Relaxed structures: AlAs0.25Sb0.75/AlAs on AlAs0.625Sb0.375(001)

Each layer is strained to the substrate's lattice, and an alloy is one quasirandom cell.

A superlattice of the two layers (48 Al, 30 As and 18 Sb atoms), relaxed in r2SCAN:
96
Lattice="8.2774 0 0 0 8.2774 0 0 0 35.0591" pbc="T T T"
Al 0.007 4.144 0.657
Al 4.129 4.119 0.699
Al 4.04 0.022 0.795
Al 0.09 8.276 0.755
As 2.044 0.024 2.27
Sb 6.223 0.015 2.281
Sb 2.047 4.13 2.286
Sb 6.227 4.118 2.273
Al 2.059 6.322 3.745
Al 1.972 1.973 3.807
Al 6.208 6.205 3.848
Al 6.32 2.065 3.907
Sb 4.12 2.055 5.344
As 0.031 2.05 5.353
Sb 0.024 6.218 5.413
Sb 4.107 6.222 5.406
Al 0.002 0.127 6.89
Al 0.019 4.003 6.872
Al 4.139 0.032 6.989
Al 4.122 4.106 6.969
Sb 2.044 0.066 8.542
Sb 6.236 0.068 8.541
Sb 2.044 4.065 8.547
Sb 6.233 4.071 8.541
Al 2.053 6.206 10.036
Al 6.224 6.221 10.056
Al 2.068 2.063 10.251
Al 6.207 2.052 10.266
As 0.013 2.042 11.644
As 4.122 2.042 11.644
Sb 0.013 6.23 11.656
Sb 4.125 6.228 11.653
Al 0.003 4.026 13.082
Al 4.134 4.011 13.105
Al 0.09 0.11 13.177
Al 4.039 0.124 13.197
As 2.049 0.083 14.683
Sb 6.218 0.067 14.695
Sb 2.054 4.092 14.699
Sb 6.223 4.068 14.697
Al 2.065 6.333 16.098
Al 6.206 6.209 16.202
Al 1.97 1.981 16.28
Al 6.323 2.063 16.391
As 0.037 2.047 17.832
Sb 4.117 2.05 17.812
Sb 0.028 6.226 17.757
Sb 4.106 6.23 17.763
Al 0.005 0.077 19.315
Al 0.029 4.057 19.277
Al 4.114 4.146 19.369
Al 4.139 8.271 19.41
As 2.047 0.009 20.737
As 6.235 0.01 20.727
As 2.047 4.128 20.728
As 6.233 4.129 20.679
Al 2.067 2.07 22.108
Al 6.213 2.079 22.09
Al 2.046 6.206 22.088
Al 6.235 6.199 22.07
As 4.144 6.205 23.427
As 4.144 2.073 23.459
As 8.274 2.073 23.47
As 8.275 6.205 23.473
Al 8.275 0.001 24.833
Al 0 4.138 24.837
Al 4.14 4.145 24.82
Al 4.142 8.271 24.816
As 2.073 4.141 26.195
As 6.205 4.141 26.195
As 2.073 8.276 26.195
As 6.205 8.276 26.196
Al 2.072 2.072 27.565
Al 6.206 2.071 27.561
Al 2.07 6.206 27.567
Al 6.207 6.207 27.563
As 4.142 2.074 28.933
As 8.274 2.074 28.934
As 4.142 6.205 28.932
As 8.274 6.205 28.932
Al 4.14 0 30.291
Al 4.147 4.14 30.309
Al 8.268 4.142 30.313
Al 8.275 8.276 30.295
As 2.072 4.142 31.663
As 6.204 4.143 31.708
As 2.072 8.276 31.651
As 6.204 8.276 31.662
Al 2.069 2.066 33.013
Al 2.079 6.213 33.027
Al 6.205 2.046 33.052
Al 6.197 6.235 33.066
As 0.018 2.046 34.397
As 4.116 2.045 34.406
As 0.019 6.235 34.395
As 4.118 6.233 34.445
